Relaxed point defects in Pt2Zn3MgO8 (Cmm2)

Each is one defect in a periodic cell, named by the atoms that it adds and removes. Nearby atoms may have rearranged, and its site needn't be the most stable one. Unless it was free, the lattice is the bulk crystal's, which may come from another functional.

Zn in place of one Pt atom (Mg8O64Pt15Zn25, charge -2), loosely relaxed in r2SCAN:
112
Lattice="-11.9602 0 0 -5.9801 -6.1033 8.5221 -5.9801 6.1033 8.5221" pbc="T T T"
Mg -4.541 0.002 0.007
Mg -7.44 0.036 0.057
O -10.338 -0.055 2.011
O -1.665 -0.003 2.028
Pt -8.94 -1.518 2.134
O -7.536 -0.08 2.088
O -4.361 -0.002 2.092
Zn -8.897 1.534 2.217
Zn -11.864 -0.02 3.348
Zn -6.068 -0.029 3.399
O -8.933 -1.63 4.136
O -3.027 -1.626 4.12
O -3.029 1.629 4.122
O -8.936 1.631 4.209
Zn -7.46 -3.1 4.339
Zn -10.484 -2.989 4.335
O -11.971 -1.638 4.312
O -11.991 1.6 4.296
Zn -10.463 2.938 4.271
Zn -13.429 2.99 4.33
Zn -7.477 3.049 4.278
Zn -4.504 3.099 4.338
Zn -4.495 -3.11 4.353
Zn -13.446 -2.997 4.354
O -5.966 -1.656 4.432
O -5.955 1.613 4.42
Zn -14.974 0.001 5.243
Zn -8.945 0.03 5.236
Mg -11.969 -1.512 6.3
Mg -11.954 1.51 6.284
Pt -11.96 -4.561 6.445
O -13.32 -3.069 6.429
O -10.606 -3.067 6.418
O -7.328 -3.04 6.424
O -4.614 -3.035 6.425
Pt -5.974 -1.546 6.448
Pt -5.976 1.538 6.438
O -7.314 3.039 6.421
O -4.618 3.028 6.418
O -13.314 3.068 6.418
O -10.614 3.068 6.405
Pt -11.959 4.561 6.437
O -13.393 0.005 6.465
O -10.541 -0.009 6.475
O -7.332 -0.007 6.482
O -4.614 -0.005 6.482
Zn -8.969 -3.051 7.436
Zn -8.967 3.046 7.395
Zn -14.947 3.067 7.446
Zn -14.953 -3.127 7.506
O -5.978 -4.744 8.422
O -11.962 -1.343 8.396
O -11.963 1.361 8.403
O -5.991 4.743 8.406
O -11.94 -4.671 8.482
O -5.992 -1.409 8.481
Mg -16.501 -0.004 8.54
Pt -13.483 0.001 8.465
Pt -10.453 0.003 8.464
Mg -7.425 0.003 8.53
O -5.982 1.419 8.481
O -11.96 4.695 8.469
O -14.956 -4.741 8.609
O -8.97 -4.721 8.594
O -14.954 -1.378 8.591
O -8.977 -1.379 8.598
O -14.956 1.387 8.599
O -8.973 1.386 8.598
O -14.95 4.718 8.604
O -8.969 4.72 8.589
Zn -17.871 -3.041 9.511
Zn -12.027 -3.026 9.497
Zn -17.93 3.071 9.467
Zn -11.979 3.06 9.469
O -13.606 0.019 10.548
Pt -9 -4.567 10.643
O -7.636 -3.064 10.644
O -13.586 -2.967 10.638
O -10.309 -3.037 10.642
Pt -14.984 -1.538 10.643
Pt -8.942 -1.539 10.648
O -16.348 0.021 10.616
O -10.3 0.004 10.562
O -7.598 0.002 10.622
Pt -8.941 1.539 10.647
O -10.312 3.038 10.649
Pt -9 4.568 10.64
O -16.333 -2.999 10.683
Pt -14.982 1.537 10.652
O -13.604 3.031 10.657
O -16.306 3.058 10.657
O -7.63 3.064 10.652
Zn -11.989 -0.018 11.937
Zn -17.913 -0.016 11.956
O -14.98 -1.61 12.642
O -8.929 -1.627 12.648
O -8.934 1.625 12.648
O -14.99 1.631 12.651
O -11.96 -1.653 12.835
O -11.96 1.629 12.83
O -17.936 -1.657 12.945
O -17.948 1.634 12.944
Zn -20.912 0 13.789
Zn -14.968 -0.009 13.76
Mg -11.956 -1.514 14.823
Mg -11.944 1.51 14.833
O -19.295 0.001 15.006
O -16.576 0 14.996
O -13.384 0.007 14.99
O -10.531 0.001 14.989
Pt -22.397 0.008 17.011
Pt -13.465 0.002 16.987

Pt in place of one Mg atom (Mg7O64Pt17Zn24, charge +2), loosely relaxed in r2SCAN:
112
Lattice="-11.9602 0 0 -5.9801 -6.1033 8.5221 -5.9801 6.1033 8.5221" pbc="T T T"
Mg -7.428 0.003 0.014
Mg -4.534 0.003 0.013
O -10.32 0 2.035
O -1.644 0.001 2.035
O -7.609 -0.001 2.099
O -4.354 0 2.096
Zn -11.963 -0.037 3.382
Zn -5.978 -0.004 3.419
O -8.945 -1.622 4.125
O -3.016 -1.621 4.126
O -8.97 1.653 4.117
O -2.993 1.653 4.116
Zn -7.467 -3.099 4.35
Zn -4.495 -3.098 4.349
Zn -13.442 -3.002 4.347
Zn -10.481 -3.002 4.347
O -11.961 -1.629 4.34
O -5.98 -1.643 4.413
O -11.962 1.636 4.372
O -5.981 1.636 4.409
Zn -15.052 0.02 5.18
Zn -8.859 0.018 5.174
Mg -11.959 -1.57 6.323
Pt -11.96 -4.564 6.448
O -13.318 -3.074 6.433
O -10.602 -3.075 6.433
O -7.33 -3.027 6.422
O -4.629 -3.028 6.421
Pt -5.98 -1.539 6.433
Pt -11.96 1.51 6.363
Pt -5.981 1.543 6.429
O -13.301 3.039 6.401
O -10.622 3.039 6.401
O -7.342 3.028 6.401
O -4.619 3.027 6.403
Pt -11.962 4.585 6.428
O -13.359 0.026 6.479
O -10.563 0.025 6.479
O -7.346 0.005 6.466
O -4.614 0.006 6.467
Zn -14.96 -3.074 7.44
Zn -8.961 -3.074 7.44
Zn -15.003 3.027 7.487
Zn -8.917 3.027 7.487
O -5.981 -4.765 8.403
O -11.961 -1.365 8.427
O -11.962 1.368 8.436
O -5.981 4.739 8.398
O -11.96 -4.696 8.485
O -5.981 -1.407 8.467
Mg -16.508 0.004 8.526
Pt -13.483 -0.025 8.503
Pt -10.442 -0.022 8.503
Mg -7.414 0.004 8.527
O -5.98 1.423 8.468
O -11.961 4.689 8.464
O -14.958 -4.733 8.596
O -8.964 -4.734 8.596
O -14.953 -1.384 8.598
O -8.972 -1.382 8.598
O -14.949 1.369 8.606
O -8.973 1.37 8.606
O -14.951 4.707 8.594
O -8.972 4.708 8.593
Zn -17.941 -3.058 9.415
Zn -11.961 -3.065 9.486
Zn -17.941 3.059 9.467
Zn -11.961 3.116 9.554
Pt -14.933 -4.571 10.638
Pt -8.99 -4.57 10.638
O -16.307 -3.07 10.637
O -7.616 -3.07 10.637
O -13.629 -3.042 10.645
O -10.293 -3.041 10.643
Pt -14.993 -1.536 10.646
Pt -8.931 -1.536 10.646
O -16.333 0.003 10.617
O -13.634 -0.01 10.554
O -10.29 -0.009 10.556
O -7.592 0.004 10.62
Pt -14.934 4.569 10.649
Pt -8.989 4.57 10.649
Pt -14.989 1.533 10.658
Pt -8.935 1.534 10.658
O -13.626 3.043 10.659
O -10.298 3.044 10.66
O -16.293 3.062 10.655
O -7.629 3.062 10.657
Zn -17.941 0.022 11.943
Zn -11.961 -0.001 11.968
O -14.975 -1.609 12.644
O -8.944 -1.609 12.644
O -14.992 1.637 12.65
O -8.932 1.637 12.651
Zn -19.444 -3.033 12.792
Zn -16.434 -3.033 12.796
Zn -13.434 -3.001 12.846
Zn -10.484 -3.002 12.849
O -11.959 -1.651 12.812
O -11.961 1.65 12.813
O -17.939 -1.645 12.93
O -17.942 1.646 12.952
Zn -20.923 0.016 13.766
Zn -14.958 0.017 13.766
Mg -11.961 -1.519 14.813
Mg -11.96 1.514 14.816
O -19.29 -0.011 14.99
O -16.59 -0.012 14.991
O -13.39 -0.004 14.988
O -10.532 -0.005 14.986
Pt -22.411 -0.012 16.979
Pt -13.471 -0.013 16.98

Pt in place of one Zn atom (Mg8O64Pt17Zn23, charge +2), loosely relaxed in r2SCAN:
112
Lattice="-11.9602 0 0 -5.9801 -6.1033 8.5221 -5.9801 6.1033 8.5221" pbc="T T T"
Mg -7.422 -0.003 0.01
Mg -4.531 0.003 0.005
O -10.303 0.004 2.042
O -1.651 -0.003 2.033
O -7.602 0.007 2.098
O -4.367 -0.011 2.084
Pt -3.021 1.52 2.122
Zn -11.951 -0.025 3.363
Zn -5.939 -0.021 3.433
O -8.936 -1.619 4.127
O -3.027 -1.64 4.112
O -3.03 1.596 4.124
O -8.984 1.658 4.143
Zn -4.492 -3.105 4.347
Zn -13.442 -3.002 4.342
Zn -10.481 -2.996 4.348
O -11.965 -1.625 4.311
O -11.942 1.664 4.309
Pt -10.47 3.028 4.283
Zn -4.494 3.099 4.34
Zn -7.464 -3.1 4.354
O -5.978 -1.648 4.429
O -5.985 1.628 4.407
Zn -13.552 2.98 4.394
Zn -8.952 -0.052 5.302
Zn -14.995 -0.036 5.252
Mg -11.967 -1.523 6.308
Mg -12.001 1.479 6.332
O -10.592 3.063 6.296
Pt -11.961 -4.566 6.443
O -13.314 -3.079 6.422
O -10.613 -3.077 6.419
O -7.332 -3.034 6.43
O -4.625 -3.031 6.431
Pt -5.978 -1.543 6.445
Pt -5.977 1.538 6.431
O -7.327 3.035 6.377
O -4.621 3.027 6.404
O -13.312 3.06 6.418
Pt -11.975 4.567 6.44
O -13.4 -0.009 6.466
O -10.549 0.011 6.468
O -7.338 0.002 6.471
O -4.622 -0.002 6.478
Zn -8.974 -3.052 7.436
Zn -14.948 -3.05 7.43
Zn -14.963 3.05 7.449
Zn -8.91 3.043 7.445
O -5.982 -4.757 8.416
O -11.96 -1.348 8.413
O -11.957 1.364 8.408
O -5.975 4.75 8.404
O -11.961 -4.693 8.482
O -5.972 -1.411 8.488
Mg -16.497 0.013 8.524
Pt -13.473 0.006 8.463
Pt -10.445 0.003 8.467
Mg -7.425 0.005 8.525
O -5.981 1.423 8.47
O -11.956 4.674 8.455
O -14.949 -4.72 8.619
O -8.964 -4.724 8.598
O -14.942 -1.378 8.618
O -8.975 -1.382 8.602
O -14.945 1.386 8.604
O -8.979 1.394 8.587
O -14.951 4.72 8.603
O -8.972 4.708 8.581
Zn -18.045 -3.062 9.415
Zn -11.938 -3.043 9.456
Zn -11.965 3.043 9.494
Zn -17.936 3.062 9.466
O -10.295 -0.002 10.549
Pt -14.913 -4.577 10.643
Pt -14.961 -1.523 10.642
Pt -8.94 -1.532 10.649
O -16.32 -0.002 10.62
O -13.623 -0.008 10.552
O -7.589 -0.005 10.617
Pt -8.938 1.53 10.644
O -10.299 3.036 10.641
O -7.63 3.062 10.649
Pt -8.994 4.566 10.639
O -16.316 -3.06 10.74
O -7.637 -3.074 10.678
O -13.607 -3.04 10.662
O -10.301 -3.043 10.658
Pt -14.977 1.536 10.651
O -13.617 3.042 10.656
O -16.283 3.065 10.658
Pt -14.923 4.567 10.651
Zn -17.945 0.035 11.901
Zn -11.921 0.022 11.931
O -14.986 1.625 12.649
O -8.93 1.621 12.641
O -14.995 -1.648 12.671
O -8.922 -1.621 12.65
Zn -13.351 -2.994 12.829
O -11.939 -1.62 12.814
O -11.958 1.651 12.823
O -17.92 -1.684 12.918
O -17.941 1.629 12.947
Zn -20.925 0.009 13.77
Zn -14.965 0.06 13.82
Mg -11.945 -1.511 14.82
Mg -11.956 1.517 14.822
O -19.294 -0.02 15.002
O -16.586 -0.012 14.993
O -13.379 -0.004 14.99
O -10.528 0.004 14.998
Pt -22.405 -0.004 16.99
Pt -13.476 -0.008 16.985

Pt in place of one Zn atom (Mg8O64Pt17Zn23, charge +1, atomic moments summing to 0.9 μB), loosely relaxed in r2SCAN:
112
Lattice="-11.9602 0 0 -5.9801 -6.1033 8.5221 -5.9801 6.1033 8.5221" pbc="T T T"
Mg -7.427 0.001 0.014
O -10.333 -0.035 2.032
O -1.663 -0.002 2.027
O -7.587 0.002 2.091
O -4.374 -0.017 2.083
Pt -8.974 1.5 2.128
Zn -11.959 -0.039 3.353
Zn -5.969 -0.019 3.424
O -8.929 -1.627 4.129
O -3.02 -1.637 4.114
O -9.024 1.62 4.148
O -3.055 1.597 4.122
Zn -13.437 -3.005 4.348
Zn -10.476 -3.008 4.344
O -11.96 -1.635 4.314
O -11.982 1.629 4.325
Pt -10.51 2.995 4.267
Zn -7.447 -3.105 4.361
Zn -4.485 -3.099 4.361
O -5.97 -1.636 4.445
O -6.004 1.633 4.404
Zn -13.566 2.971 4.391
Zn -8.946 -0.06 5.301
Zn -14.99 -0.032 5.256
Mg -11.969 -1.521 6.311
Mg -12.002 1.475 6.332
O -10.589 3.072 6.298
Pt -11.962 -4.569 6.445
O -13.311 -3.081 6.429
O -10.612 -3.079 6.422
O -7.326 -3.028 6.441
Pt -5.978 1.541 6.428
O -7.332 3.033 6.361
O -4.626 3.035 6.388
O -13.315 3.064 6.41
Pt -11.972 4.565 6.43
O -4.61 -3.023 6.45
Pt -5.968 -1.539 6.463
O -13.4 -0.02 6.456
O -10.541 0.008 6.471
O -7.336 0 6.479
O -4.619 0.005 6.49
Zn -8.973 -3.053 7.438
Zn -8.916 3.046 7.433
Zn -14.965 3.056 7.439
Zn -14.933 -3.016 7.468
O -5.995 -4.771 8.399
O -11.948 -1.333 8.42
O -11.918 1.391 8.389
O -11.961 4.678 8.447
O -5.986 4.74 8.388
Mg -10.519 -6.099 8.526
O -11.965 -4.686 8.484
O -17.916 -1.423 8.507
Mg -16.468 0.013 8.546
Pt -13.445 0.043 8.47
Pt -10.43 0.011 8.467
Mg -7.405 -0.002 8.534
O -5.967 1.421 8.466
O -14.964 -4.728 8.62
O -8.971 -4.728 8.596
O -8.965 -1.382 8.606
O -14.901 -1.343 8.622
O -14.922 1.42 8.601
O -8.957 1.397 8.588
O -14.957 4.716 8.602
O -8.984 4.702 8.582
Zn -18.009 -3.083 9.455
Zn -11.991 -3.035 9.472
Zn -11.958 3.048 9.5
Zn -17.92 3.059 9.47
O -10.276 0.006 10.549
O -13.448 0.197 10.512
Pt -9.014 -4.579 10.642
O -10.312 -3.038 10.65
O -16.286 0.042 10.621
O -7.579 -0.008 10.624
Pt -8.924 1.533 10.646
Pt -14.936 1.557 10.649
O -10.294 3.033 10.647
O -7.621 3.069 10.649
Pt -8.996 4.563 10.641
O -13.644 -3.082 10.666
O -7.651 -3.08 10.678
Pt -14.962 -1.519 10.655
Pt -8.939 -1.536 10.65
O -16.294 3.069 10.669
O -13.588 3.078 10.67
Pt -14.922 4.57 10.653
O -16.475 -3.281 10.764
Zn -17.888 0.033 11.881
Zn -11.944 0.053 11.889
O -8.921 1.625 12.643
O -15.037 -1.689 12.684
O -8.932 -1.621 12.653
O -14.965 1.624 12.653
Zn -13.378 -2.981 12.803
Zn -10.503 -2.99 12.842
O -11.957 -1.598 12.794
O -17.931 -1.691 12.908
O -17.938 1.62 12.949
O -11.934 1.659 12.852
Zn -20.925 0.011 13.768
Zn -14.976 0.024 13.787
Mg -11.958 -1.505 14.8
Mg -11.952 1.521 14.831
O -19.296 -0.018 15.002
O -16.586 -0.011 14.991
O -13.391 -0.005 14.982
O -10.531 0.001 14.991
Pt -22.415 -0.012 16.983
Pt -13.485 -0.015 16.973
